Relaxed surfaces of GaIn3RhPd3 (P4/nmm)

Miller indices refer to the conventional cell with roughly a = 4.4 Å, c = 13.1 Å. A slab's termination, or an adsorbate's site, needn't be the most stable one. Unless it was free, the lattice is the bulk crystal's, which may come from another functional.

A (100) slab (6 Ga, 18 In, 18 Pd and 6 Rh atoms), relaxed in r2SCAN:
48
Lattice="4.4226 0 0 0 13.4579 0 0 0 25.3965" pbc="T T F"
In 0 6.708 6.919
In 0 3.107 6.961
In 0 10.301 6.963
Ga 0 0.059 7.21
Pd 2.211 4.839 7.226
Pd 2.211 8.597 7.199
Pd 2.211 12.014 7.367
Rh 2.211 1.428 7.473
In 2.211 6.741 9.206
Pd 0 4.977 9.348
Pd 0 8.507 9.347
In 2.211 3.246 9.405
In 2.211 10.222 9.368
Pd 0 1.489 9.548
Ga 2.211 13.439 9.478
Rh 0 11.996 9.563
Pd 2.211 5.068 11.546
In 0 6.733 11.533
Ga 0 0 11.631
In 0 3.313 11.615
Pd 2.211 8.384 11.559
In 0 10.15 11.61
Pd 2.211 11.959 11.643
Rh 2.211 1.441 11.656
Rh 0 12.017 13.74
Ga 2.211 0 13.765
Pd 0 1.499 13.754
In 2.211 3.308 13.787
Pd 0 5.074 13.837
In 2.211 10.145 13.782
In 2.211 6.725 13.864
Pd 0 8.39 13.85
Rh 2.211 1.462 15.834
Pd 2.211 11.969 15.848
Ga 0 0.019 15.919
In 0 3.235 16.029
Pd 2.211 4.951 16.05
Pd 2.211 8.481 16.049
In 0 10.212 15.991
In 0 6.717 16.19
Rh 0 12.03 17.924
Pd 0 1.444 18.029
Pd 0 4.861 18.198
Pd 0 8.619 18.171
Ga 2.211 13.399 18.187
In 2.211 3.157 18.434
In 2.211 10.351 18.435
In 2.211 6.75 18.478

A (114) slab (10 Ga, 30 In, 30 Pd and 10 Rh atoms), relaxed in r2SCAN:
80
Lattice="6.2545 0 0 0 18.3736 0 0 0 23.865" pbc="T T F"
In 3.131 7.152 6.956
In 6.251 7.152 6.956
In 0.007 2.303 7.084
In 3.12 2.303 7.084
Pd 1.564 4.745 7.152
Pd 4.691 4.699 7.16
In 3.129 11.893 7.193
In 6.253 11.893 7.193
Pd 1.564 9.509 7.35
Pd 4.691 9.516 7.34
Pd 4.691 18.281 7.545
Ga 0.074 16.245 7.554
Ga 3.053 16.245 7.554
Rh 1.564 18.339 7.636
Pd 4.691 14.173 7.712
Rh 1.564 14.14 7.792
In 3.129 4.928 9.369
In 6.253 4.928 9.369
Pd 1.564 7.291 9.497
Pd 4.691 7.267 9.488
Pd 1.564 2.597 9.633
In 3.135 9.662 9.571
In 6.247 9.662 9.571
Pd 4.691 2.606 9.674
In 3.133 0.267 9.776
In 6.248 0.267 9.776
Pd 1.564 11.944 9.845
Ga 3.133 14.092 9.762
Ga 6.249 14.092 9.762
Pd 1.564 16.242 9.809
Rh 4.691 16.215 9.767
Rh 4.691 11.994 9.938
Pd 1.564 5.137 11.68
Pd 4.691 5.148 11.752
In 3.129 7.493 11.795
In 6.252 7.493 11.795
In 0.009 2.8 11.933
In 3.118 2.8 11.933
Ga 0.006 11.986 11.933
Ga 3.122 11.986 11.933
Rh 1.564 14.094 11.855
Pd 4.691 14.145 11.895
Pd 4.691 9.828 11.97
Rh 1.564 9.878 12.01
Pd 4.691 0.451 12.113
In 3.129 16.48 12.07
In 6.252 16.48 12.07
Pd 1.564 0.463 12.185
Rh 4.691 11.979 13.927
Pd 1.564 12.029 14.02
In 3.133 5.332 14.089
In 6.248 5.332 14.089
Pd 1.564 7.731 14.056
Rh 4.691 7.758 14.098
Ga 3.133 9.881 14.103
Ga 6.249 9.881 14.103
Pd 1.564 3.002 14.232
Pd 4.691 2.993 14.191
In 3.135 14.311 14.294
In 6.247 14.311 14.294
Pd 1.564 16.682 14.368
Pd 4.691 16.705 14.377
In 3.129 0.671 14.496
In 6.253 0.671 14.496
Rh 1.564 9.832 16.073
Rh 1.564 5.634 16.229
Pd 4.691 9.8 16.153
Pd 4.691 5.691 16.32
Ga 0.074 7.728 16.311
Ga 3.053 7.728 16.311
Pd 1.564 14.463 16.516
Pd 4.691 14.457 16.525
Pd 1.564 0.855 16.713
Pd 4.691 0.9 16.705
In 3.129 12.079 16.672
In 6.253 12.079 16.672
In 0.007 3.297 16.781
In 3.12 3.297 16.781
In 3.131 16.821 16.909
In 6.251 16.821 16.909

A (113) slab (10 Ga, 30 In, 30 Pd and 10 Rh atoms), relaxed in r2SCAN:
80
Lattice="6.2545 0 0 3.1272 16.4052 0 0 0 27.167" pbc="T T F"
Ga 3.107 14.25 7.598
In 3.117 10.131 7.672
In 6.221 10.131 7.74
Pd 7.799 12.353 8.026
In 3.118 5.542 8.128
In 6.261 5.559 8.146
Rh 4.602 12.365 8.081
Pd 1.571 7.875 8.202
Pd 4.67 7.854 8.202
Pd 1.572 3.259 8.68
Pd 4.694 3.296 8.672
In 3.167 0.936 8.785
In 6.245 0.979 8.842
Pd 4.725 15.105 9.383
Rh 7.866 15.03 9.463
Ga 6.227 12.998 9.848
Ga 3.123 12.786 10.006
In 3.121 8.411 10.386
In 6.254 8.366 10.382
Pd 4.726 10.688 10.364
Rh 7.794 10.732 10.416
Pd 1.58 6.006 10.65
Pd 4.672 6.016 10.652
In 3.132 3.674 10.882
In 6.259 3.698 10.888
Pd 1.566 1.378 11.337
Pd 4.699 1.355 11.334
In 3.147 15.496 11.645
In 6.252 15.522 11.669
Rh 4.7 13.123 12.004
Pd 7.784 13.176 11.992
Ga 3.125 11.041 12.384
Ga 6.254 11.053 12.382
Pd 7.813 8.925 12.71
Rh 4.694 8.958 12.75
In 3.134 6.596 12.912
In 6.253 6.575 12.89
Pd 1.582 4.284 13.202
Pd 4.682 4.265 13.17
In 3.127 1.935 13.588
In 6.254 1.952 13.579
Pd 4.673 16.008 13.965
Pd 7.827 16.027 13.997
In 3.121 13.695 14.255
In 6.256 13.716 14.277
Rh 7.815 11.334 14.417
Pd 4.696 11.367 14.457
Ga 6.255 9.238 14.785
Ga 3.13 9.251 14.783
Pd 4.725 7.115 15.175
Rh 1.555 7.169 15.163
In 3.107 4.795 15.522
In 6.257 4.769 15.498
Pd 1.561 2.508 15.83
Pd 4.683 2.531 15.833
In 3.123 0.189 16.279
In 6.25 0.213 16.285
Pd 4.675 14.286 16.517
Pd 7.837 14.276 16.515
Rh 4.715 9.559 16.751
Pd 7.783 9.604 16.803
In 3.133 11.881 16.781
In 6.255 11.926 16.785
Ga 3.131 7.505 17.161
Ga 6.282 7.293 17.319
Rh 4.643 5.262 17.704
Pd 1.53 5.186 17.784
In 3.137 2.907 18.325
In 6.215 2.95 18.382
Pd 1.555 0.628 18.487
Pd 4.688 0.591 18.495
Pd 4.684 12.417 18.965
Pd 7.839 12.437 18.965
In 3.136 14.75 19.039
In 6.248 14.733 19.021
Rh 1.652 7.926 19.086
Pd 4.709 7.938 19.141
In 6.288 10.161 19.427
In 3.138 10.161 19.495
Ga 3.147 6.042 19.569

A (201) slab (10 Ga, 30 In, 30 Pd and 10 Rh atoms), relaxed in r2SCAN:
80
Lattice="4.4226 0 0 0 27.2767 0 0 0 25.2502" pbc="T T F"
In 0 6.894 7.095
Pd 2.211 8.554 7.594
In 0 10.257 7.568
In 2.211 23.883 7.601
Pd 0 22.299 7.701
Ga 2.211 26.839 8.22
Pd 2.211 11.82 8.254
Rh 0 25.469 8.326
Ga 0 13.353 8.368
In 2.211 2.782 8.474
Pd 0 1.051 8.627
In 0 16.363 8.58
Rh 2.211 14.663 8.847
Pd 0 4.443 8.924
In 0 19.819 8.901
In 2.211 6.197 9.096
Pd 2.211 17.987 9.109
Pd 2.211 21.488 9.484
Pd 0 8.066 9.747
In 2.211 9.724 9.969
In 0 23.368 10.018
Rh 0 11.451 10.374
Pd 2.211 25.088 10.354
Ga 2.211 12.883 10.548
Ga 0 26.602 10.496
Rh 2.211 0.74 10.767
In 0 2.527 10.885
Pd 0 14.384 10.896
In 2.211 16.141 11.068
Pd 2.211 4.246 11.186
Pd 0 17.921 11.247
In 0 5.893 11.432
In 2.211 19.535 11.427
Pd 0 21.17 11.726
Pd 2.211 7.552 11.83
In 2.211 22.866 12.027
In 0 9.296 12.174
Pd 2.211 11.043 12.42
Rh 0 24.819 12.38
Ga 2.211 26.241 12.598
Ga 0 12.523 12.653
Pd 0 0.444 12.83
Rh 2.211 13.945 12.87
In 2.211 2.191 13.077
In 0 15.898 13.223
Pd 0 3.935 13.421
Pd 2.211 17.594 13.524
In 2.211 5.594 13.818
In 0 19.229 13.823
Pd 2.211 20.843 14.003
Pd 0 7.241 14.064
In 0 22.623 14.183
In 2.211 8.96 14.365
Pd 2.211 24.38 14.354
Rh 0 10.747 14.483
Ga 0 25.881 14.702
Ga 2.211 12.162 14.754
Rh 2.211 0.036 14.876
Pd 0 13.676 14.896
In 2.211 15.395 15.232
In 0 1.763 15.281
Pd 2.211 3.421 15.503
Pd 0 17.276 15.767
Pd 0 20.776 16.141
In 0 5.29 16.154
Pd 2.211 7.044 16.326
In 2.211 18.945 16.349
Rh 0 24.101 16.403
Pd 2.211 10.436 16.624
In 2.211 22.401 16.67
In 0 8.706 16.777
Rh 2.211 13.294 16.924
Ga 2.211 25.411 16.882
Ga 0 11.925 17.03
Pd 0 26.944 16.996
Pd 2.211 16.465 17.549
In 0 14.881 17.649
In 2.211 1.23 17.682
Pd 0 2.934 17.656
In 2.211 4.593 18.155
